Relaxed structures: amorphous Y52Ti48 oxide

A learned potential made each cell by melting and quenching, and DFT then relaxed it at 0 K.

A cell of the glass, with its volume free (O61Ti17Y18), relaxed in r2SCAN+rVV10:
96
Lattice="10.6639 0 0 0 10.6639 0 0 0 10.6639" pbc="T T T"
Ti 0.088 1.452 0.07
O 2.526 9.292 0.053
Ti 7.7 5.725 0.347
O 4.877 3.919 0.445
Y 9.728 8.445 0.724
Ti 2.634 7.666 0.763
O 0.456 3.279 1.008
O 9.475 5.397 0.966
Y 6.125 8.173 1.043
O 6.068 1.472 1.105
Y 3.75 0.369 1.197
O 9.109 1.656 1.343
O 7.786 9.633 1.327
O 1.06 7.014 1.457
Ti 7.576 0.688 1.74
Ti 9.13 3.575 1.656
O 4.104 7.497 1.832
O 1.207 0.947 2.048
O 7.011 6.23 1.968
Y 5.325 3.394 2.49
O 3.098 4.528 2.55
O 7.579 3.353 2.656
O 10.313 9.157 2.715
O 5.144 9.8 2.711
O 2.314 9.302 2.796
O 3.833 1.802 2.913
Y 1.636 2.956 3.066
O 10.005 3.575 3.396
Ti 3.843 8.531 3.424
Ti 0.707 10.445 3.353
O 7.369 0.558 3.545
Y 0.82 7.285 3.668
O 9.455 6.4 3.904
O 5.248 4.965 4.184
Ti 6.414 9.696 4.24
Ti 3.368 5.101 4.264
Y 7.165 6.409 4.304
O 2.996 7.026 4.276
O 5.463 7.962 4.352
O 10.109 0.775 4.49
Y 8.368 2.365 4.54
O 1.21 5.085 4.476
O 7.854 8.648 4.562
O 1.823 0.884 4.91
Ti 9.932 4.971 4.876
O 3.01 3.388 4.981
O 0.702 9.024 5.022
Y 4.01 1.362 5.177
O 6.15 2.373 5.247
O 3.516 9.516 5.188
O 8.132 4.569 5.331
O 5.814 10.507 5.727
Y 9.33 9.554 5.859
Ti 0.48 1.48 6.086
O 10.209 3.13 6.099
Ti 2.037 9.623 6.244
Y 4.286 7.524 6.301
O 8.333 0.828 6.376
Y 5.643 4.245 6.442
O 3.612 5.461 6.398
O 10.528 5.988 6.428
O 6.283 6.436 6.474
Ti 6.661 1.266 6.844
Y 1.732 4.517 6.889
O 0.389 10.576 7.084
O 1.714 2.299 7.189
O 2.125 8.177 7.224
O 4.482 2.17 7.298
O 8.955 8.127 7.494
O 7.167 2.877 7.681
O 3.069 10.562 7.857
O 5.165 8.599 8.005
Y 9.147 3.66 8.121
Ti 10.017 6.683 8.111
Y 6.98 7.35 8.326
O 6.349 0.451 8.507
Ti 3.001 2.069 8.601
O 5.407 4.475 8.598
O 0.305 4.938 8.635
O 8.501 5.735 8.63
Ti 4.77 10.192 8.835
O 2.843 3.848 9.091
Y 1.208 9.692 9.062
O 9.82 2.144 9.404
O 0.204 7.581 9.514
Y 6.117 2.551 9.711
O 1.678 1.214 9.817
O 4.212 1.313 9.85
Ti 4.418 5.129 9.897
O 2.89 6.323 10.217
O 5.794 6.44 10.179
O 7.978 7.536 10.449
O 5.057 9.615 10.513
O 10.332 10.289 10.486
Y 0.961 5.154 10.644
O 7.744 3.867 10.651

A cell of the glass, with its volume free (O66Ti18Y20), relaxed in r2SCAN+rVV10:
104
Lattice="11.0628 0 0 0 11.0628 0 0 0 11.0628" pbc="T T T"
Y 6.596 5.753 0.259
O 4.608 1.055 0.373
O 6.642 3.532 0.539
O 7.451 7.848 0.481
Ti 8.78 9.086 0.566
O 10.476 10.156 0.63
O 1.946 0.259 0.655
Y 2.555 4.567 0.793
O 10.066 7.69 0.944
O 2.285 8.402 0.9
Ti 6.114 0.132 0.959
O 5.217 9.651 1
O 0.566 5.59 1.098
Ti 3.075 1.612 1.491
O 7.8 10.122 1.752
Ti 0.552 10.847 1.844
O 8.491 5.506 1.867
O 8.421 2.408 2.008
O 4.429 3.307 1.999
Ti 10.205 6.207 1.991
O 1.939 2.862 2.085
Ti 6.206 2.852 2.202
O 3.112 6.196 2.301
O 5.985 6.159 2.455
Y 6.183 8.41 2.538
O 6.117 1.002 2.646
O 10.672 1.039 2.822
Ti 2.633 8.003 2.767
O 1.035 9.516 2.952
O 3.152 0.826 3.14
Ti 9.731 2.742 3.345
O 4.095 8.893 3.305
Ti 7.565 5.713 3.508
O 6.421 3.906 3.639
Y 4.373 5.051 3.63
Y 8.206 0.148 3.676
O 0.139 3.702 3.665
O 10.578 6.696 3.698
O 7.798 7.47 3.789
O 8.863 4.375 4.18
O 6.525 9.85 4.293
Y 1.86 2.34 4.392
O 2.006 7.598 4.44
Y 4.636 10.937 4.465
Y 0.025 8.702 4.747
O 9.243 9.793 4.79
O 9.072 1.904 4.873
O 3.643 3.549 5.105
Y 10.601 5.142 5.34
O 4.55 6.477 5.285
O 5.886 1.723 5.417
O 7.084 5.623 5.485
O 0.915 0.694 5.632
Y 7.499 3.401 5.716
Y 7.659 8.597 5.758
O 3.382 1.078 6.03
O 0.918 3.615 6.126
Ti 4.555 2.539 6.393
O 9.639 7.502 6.407
Y 2.995 7.719 6.39
O 3.912 9.771 6.46
Ti 5.643 5.881 6.611
O 1.246 9.218 6.608
O 1.119 6.447 6.767
Ti 2.022 10.878 6.824
Y 10.636 1.977 6.983
O 5.706 3.987 7.015
O 9.234 3.915 7.086
O 6.269 7.437 7.288
O 6.724 10.072 7.332
O 9.404 0.394 7.735
O 3.86 5.962 7.743
Ti 10.829 7.298 7.74
Ti 4.947 10.684 7.84
Y 1.816 4.62 7.879
O 5.526 1.377 8.079
O 3.366 2.92 8.103
O 0.973 0.568 8.208
O 3.218 0.103 8.705
Y 7.594 0.632 8.724
O 10.466 5.804 8.672
O 0.795 2.934 8.815
Ti 8.824 4.611 8.928
Ti 2.236 1.877 9.123
O 10.973 8.509 9.105
O 7.66 3.001 9.175
Y 6.835 8.276 9.219
O 7.624 5.913 9.259
O 2.835 8.067 9.25
O 5.405 9.968 9.445
Ti 3.818 6.482 9.504
Y 10.522 10.661 9.45
Y 5.211 2.813 9.907
O 2.14 5.641 9.937
O 8.455 9.705 9.907
O 5.221 7.33 10.312
O 9.596 1.393 10.368
O 4.58 4.879 10.474
O 9.355 4.172 10.624
Y 3.508 9.744 10.64
O 2.883 2.614 10.669
Y 0.891 7.326 10.704
O 7.056 1.085 10.806
Ti 8.5 2.593 11.021

A cell of the glass, with its volume free (O61Ti17Y18), relaxed in r2SCAN+rVV10:
96
Lattice="10.6409 0 0 0 10.6409 0 0 0 10.6409" pbc="T T T"
O 1.713 8.6 0.124
O 3.744 3.992 0.287
O 9.575 10.228 0.523
Ti 10.502 1.367 0.556
O 3.825 1.335 0.921
Ti 5.692 0.395 1.019
O 9.619 7.373 1.023
O 7.566 4.743 1.057
Y 9.889 4.591 1.154
Ti 0.91 7.407 1.223
O 6.178 2.298 1.305
O 9.077 2.437 1.346
O 2.928 6.699 1.296
Ti 8.556 8.989 1.395
O 4.565 9.445 1.352
Ti 4.726 7.599 1.529
Y 2.361 10.254 1.517
Ti 4.399 3.063 1.671
O 7.219 10.454 1.902
O 6.438 6.918 1.962
O 0.805 1.138 2.101
O 0.719 5.774 2.299
O 5.223 4.485 2.701
O 1.049 8.524 2.71
Ti 7.001 5.266 2.862
O 3.081 3.213 3.001
Y 7.797 1.673 3.071
O 8.885 5.283 3.199
Y 2.696 5.506 3.173
O 8.601 8.393 3.234
O 4.097 7.271 3.308
O 5.379 1.315 3.48
O 3.001 10.599 3.745
Y 10.231 6.913 3.929
Y 1.311 2.161 4.025
O 7.19 3.581 4.039
O 5.869 9.101 4.15
O 9.666 2.06 4.31
Ti 4.726 10.555 4.428
O 6.553 6.37 4.609
Ti 7.593 9.013 4.632
O 7.937 0.107 4.722
Y 4.966 3.282 4.717
O 0.77 4.236 4.691
O 1.617 6.828 4.936
Ti 4.838 6.986 4.948
Y 1.789 9.111 4.945
Y 9.217 4.017 5.099
O 3.911 5.33 5.097
O 10.191 8.801 5.368
O 3.89 8.661 5.494
O 1.033 0.643 5.615
O 2.881 2.709 5.777
O 4.884 0.834 6.033
O 9.273 6.213 5.956
Y 9.463 0.713 6.157
Y 2 5.07 6.315
O 7.731 8.39 6.409
O 6.017 4.18 6.457
Ti 2.44 1.283 6.861
Y 7.148 6.192 6.885
O 5.157 7.067 6.896
Ti 9.571 8.014 6.875
O 9.272 2.809 7.012
O 2.527 9.917 7.132
O 7.367 0.625 7.437
Ti 4.088 8.575 7.381
Ti 5.613 0.769 7.83
O 0.421 7.348 7.832
O 0.44 4.644 7.856
O 9.867 9.706 7.858
O 1.143 2.026 7.982
Ti 5.214 4.086 8.048
O 3.68 1.342 8.25
O 3.395 4.496 8.206
O 5.282 9.64 8.216
O 2.928 7.691 8.424
Ti 10.218 3.002 8.54
O 8.609 6.936 8.542
O 5.851 2.551 8.711
Ti 10.273 5.956 8.84
Y 1.26 9.322 8.8
O 6.381 5.158 8.882
Y 8.19 10.203 9.208
O 9.216 1.633 9.449
O 9.168 4.429 9.546
Y 2.616 2.35 9.823
Y 3.125 6.05 9.864
O 6.355 0.541 10.021
Y 7.448 2.926 10.25
O 1.383 0.498 10.255
O 0.76 6.005 10.27
Y 7.159 6.525 10.428
O 5.004 7.004 10.444
O 0.589 3.038 10.53
O 7.501 8.662 10.621

A cell of the glass, with its volume free (O66Ti18Y20), relaxed in r2SCAN+rVV10:
104
Lattice="10.9614 0 0 0 10.9614 0 0 0 10.9614" pbc="T T T"
O 2.156 6.847 0.319
O 5.383 3.101 0.505
O 8.288 4.467 0.586
O 6.669 9.2 0.748
Ti 4.091 6.92 0.841
Y 2.106 4.503 0.851
O 5.798 6.142 0.961
Ti 8.437 8.911 0.993
O 3.827 0.617 1.336
O 0.676 0.534 1.432
Ti 0.57 9.37 1.545
O 8.023 0.874 1.649
Y 9.706 6.021 1.591
Ti 2.355 1.428 1.902
O 0.275 7.646 1.927
Y 5.896 0.103 2.116
Ti 9.753 0.963 2.186
O 9.812 9.853 2.168
O 3.493 5.553 2.322
O 4.194 7.989 2.294
O 2.971 3.102 2.441
Y 5.345 4.117 2.432
O 8.412 7.677 2.431
O 10.415 2.722 2.608
O 1.826 9.494 2.88
O 1.067 5.085 2.978
Y 6.275 7.46 3.049
O 6.027 2.074 3.255
Y 2.022 7.309 3.388
O 6.81 9.635 3.648
O 2.323 0.996 3.711
O 9.605 5.274 3.742
O 6.523 5.425 3.65
O 9.328 0.655 3.896
Ti 10.79 3.773 3.986
Ti 2.676 4.562 4.041
O 4.402 10.468 4.05
Y 8.995 9.339 4.255
Ti 2.616 10.213 4.426
O 4.37 3.914 4.513
Y 4.278 1.77 4.641
Y 7.8 1.997 4.737
O 10.942 7.802 4.799
O 1.479 3.427 4.946
O 2.903 6.016 5.036
Ti 9.8 6.455 5.16
O 8.312 7.427 5.272
O 2.479 8.549 5.297
O 9.81 3.109 5.402
Ti 5.817 9.89 5.377
O 5.674 7.7 5.501
O 6.133 0.76 5.585
Y 5.8 5.204 5.667
O 9.956 10.101 6.025
O 1.833 10.925 6.015
O 6.768 3.329 6.224
O 7.451 9.609 6.243
O 10.366 5.547 6.607
O 4.511 9.929 6.699
O 3.852 1.666 6.756
Y 0.716 9.097 6.758
O 8.457 1.363 6.896
Y 0.896 2.423 6.891
Y 3.859 7.672 6.947
Ti 7.224 7.683 7.044
O 7.383 5.884 7.134
Y 8.682 3.919 7.337
Ti 8.724 10.615 7.335
O 4.608 5.52 7.48
Ti 3.145 0.164 7.594
Y 6.034 1.733 7.675
O 1.991 4.022 8
O 5.842 8.015 8.181
O 8.622 8.437 8.17
O 2.547 9.215 8.207
O 1.689 1.009 8.347
O 10.493 3.128 8.46
O 10.292 10.44 8.515
Ti 3.547 4.692 8.641
Y 0.365 5.494 8.573
O 2.488 6.551 8.572
O 7.181 10.892 8.636
O 0.289 7.779 8.734
O 4.714 3.117 9.027
O 4.262 0.46 9.099
O 9.139 5.185 9.113
O 7.557 2.969 9.207
Ti 9.838 8.758 9.445
Y 5.578 9.657 9.67
Ti 2.199 8.001 9.781
Y 0.512 0.751 10.097
Y 6.33 4.623 10.213
Ti 9.506 3.834 10.312
Y 7.938 1.075 10.396
O 3.861 5.137 10.427
O 3.977 8.272 10.399
Ti 4.343 1.844 10.563
O 0.998 9.399 10.681
O 9.2 10.138 10.7
O 5.854 0.673 10.897
O 9.863 2.01 10.885
O 0.05 4.791 10.94
O 9.186 7.621 10.871
O 2.424 2.275 10.952

A cell of the glass, with its volume free (O61Ti17Y18), relaxed in r2SCAN+rVV10:
96
Lattice="10.6522 0 0 0 10.6522 0 0 0 10.6522" pbc="T T T"
Ti 0.119 3.454 0.002
O 3.937 5.259 0.127
O 3.963 2.83 0.216
O 9.964 7.696 0.285
O 1.094 10.139 0.432
Y 5.974 3.784 0.464
Y 5.048 10.085 0.521
O 1.529 4.825 0.69
Y 8.19 6.31 0.664
O 4.059 8.176 0.873
Ti 0.651 6.613 1.037
O 6.475 1.527 1.081
O 8.158 3.912 1.075
O 8.695 0.494 1.156
Ti 1.784 0.794 1.495
Ti 3.088 4.184 1.486
O 6.187 5.961 1.478
Y 10.055 9.542 1.748
O 10.585 3.039 1.817
O 3.431 0.165 1.851
O 10.114 5.586 2.047
O 2.635 2.627 2.438
O 1.098 7.679 2.388
O 8.477 7.869 2.395
O 6.244 9.818 2.436
Ti 7.38 0.759 2.639
Ti 9.07 3.78 2.58
O 0.81 0.178 2.94
O 5.717 3.842 2.852
O 3.103 5.293 2.906
Y 3.532 7.711 2.946
Ti 6.331 5.614 3.3
O 8.137 5.288 3.43
Ti 7.308 8.65 3.49
O 8.221 2.392 3.575
O 8.435 10.165 3.612
O 5.732 7.413 3.686
Y 3.956 0.836 3.864
O 6.048 1.262 3.895
Y 9.9 6.728 3.994
Y 1.682 3.724 4.09
O 3.323 9.435 4.328
Ti 6.228 3.048 4.569
O 10.248 3.429 4.765
O 2.145 1.621 4.946
O 0.868 5.704 5.025
O 8.074 7.697 5.028
O 6.236 4.919 5.138
O 0.416 8.23 5.11
Y 1.199 10.227 5.161
O 4.621 2.884 5.346
O 3.421 6.824 5.447
Ti 9.157 2.166 5.556
O 10.02 0.638 5.982
Ti 1.72 7.249 6.032
O 7.314 2.417 6.109
O 2.438 3.894 6.183
O 4.157 0.527 6.347
Y 4.417 5.08 6.419
Y 4.513 8.792 6.479
Ti 3.035 2.045 6.571
Ti 7.647 6.916 6.626
Y 0.414 4.469 6.881
O 2.338 8.84 6.862
O 8.911 5.602 6.998
O 5.9 6.871 6.992
O 6.457 9.849 7.064
O 9.647 2.816 7.262
Y 5.904 1.32 7.527
O 1.145 6.407 7.592
O 1.843 1.426 7.797
O 8.316 8.054 7.894
O 4.163 2.728 8.029
Y 10.407 0.829 8.299
O 3.761 5.872 8.35
O 0.366 9.406 8.471
Y 8.321 4.093 8.641
Y 10.235 7.464 8.729
O 4.525 8.717 8.747
Ti 7.138 9.364 8.724
O 1.559 3.932 8.95
O 8.546 10.591 9.076
O 6.884 2.62 9.289
Y 2.392 9.193 9.273
O 6.247 0.23 9.511
Ti 3.008 2.126 9.485
Ti 2.451 5.46 9.475
O 6.9 5.405 9.654
O 3.459 0.433 9.757
O 9.91 5.117 9.846
O 9.463 2.36 9.851
Y 5.181 6.936 9.921
O 1.677 7.088 10.052
Ti 7.778 1.228 10.299
O 6.923 8.304 10.254
O 1.389 2.044 10.586

A cell of the glass, with its volume free (O66Ti18Y20), relaxed in r2SCAN+rVV10:
104
Lattice="10.991 0 0 0 10.991 0 0 0 10.991" pbc="T T T"
Y 8.22 3.854 0.064
O 6.897 10.575 0.09
O 3.314 2.638 0.399
O 0.601 3.398 0.445
Y 4.592 9.437 0.413
O 6.188 2.786 0.534
O 0.744 8.771 0.558
O 9.702 5.688 0.688
Ti 0.513 5.14 0.901
Ti 3.957 6.018 1.26
O 3.333 7.776 1.296
Y 9.804 7.922 1.521
O 8.959 10.125 1.53
O 0.31 0.99 1.567
O 6.292 8.538 1.612
Ti 9.35 1.453 1.831
O 2.541 5.041 1.924
Ti 7.017 10.213 2.04
O 5.232 0.133 2.088
Ti 5.798 2.104 2.142
Y 2.03 2.78 2.122
O 9.1 3.201 2.099
O 0.655 6.752 2.162
Ti 1.8 8.396 2.285
O 7.529 1.112 2.385
O 5.329 5.752 2.398
O 2.356 10.16 2.492
O 4.151 2.48 3.021
O 0.443 4.281 3.026
Ti 0.57 0.056 3.095
O 8.75 7.26 3.246
O 0.092 9.176 3.162
O 6.643 3.143 3.453
O 9.839 0.813 3.619
Y 6.494 7.438 3.6
Y 9.244 4.857 3.744
Ti 1.484 5.726 3.661
O 2.424 7.495 3.809
O 7.285 9.775 3.78
Y 3.806 0.235 3.88
O 1.692 1.34 3.893
Y 5.114 4.433 4.29
O 4.8 9.059 4.349
Y 7.835 1.545 4.634
Y 9.273 9.179 4.572
O 2.653 4.849 4.794
O 7.412 5.503 4.846
O 0.035 6.09 4.826
O 5.577 0.835 5.096
O 4.863 6.522 5.063
O 9.389 3.194 5.239
Ti 3.81 7.904 5.387
O 0.108 10.75 5.437
Y 0.224 2 5.596
O 7.459 8.012 5.641
O 2.883 10.302 5.787
O 4.317 3.263 6.012
Y 6.263 9.808 6.04
O 8.318 10.749 5.962
Ti 1.283 9.529 6.182
O 10.447 8.47 6.349
O 1.968 7.733 6.354
Ti 7.729 6.398 6.539
Ti 0.239 6.727 6.517
O 7.009 2.405 6.571
Ti 2.718 4.295 6.611
Ti 5.341 1.889 6.664
O 1.729 2.876 6.834
O 4.546 8.529 6.981
O 9.501 5.823 7.055
O 6.829 5.144 7.426
O 1.248 5.502 7.431
Y 8.683 3.546 7.488
O 5.434 0.23 7.618
O 10.136 1.715 7.612
Y 9.77 10.534 7.564
O 3.77 5.145 7.882
O 1.218 10.055 7.876
Y 3.57 10.126 8.124
O 7.85 7.524 8.218
O 4.703 2.509 8.624
O 0.303 7.767 8.819
O 8.051 10.678 8.882
Y 2.588 6.594 8.991
Y 5.56 4.568 9.097
O 7.313 3.091 9.191
O 1.917 1.231 9.251
O 9.78 4.027 9.38
Y 9.839 6.224 9.403
Y 6.459 1.115 9.547
Y 10.943 2.03 9.749
O 2.73 8.835 9.703
Ti 7.119 7.63 9.836
O 5.496 8.347 9.754
Ti 0.885 9.181 9.786
O 10.52 10.57 9.793
Ti 3.452 1.818 9.876
O 4.343 0.21 10.084
O 7.259 5.826 10.259
O 1.065 5.864 10.375
O 4.159 5.71 10.5
O 8.779 8.362 10.539
Ti 8.736 10.346 10.576
O 9.006 1.456 10.948
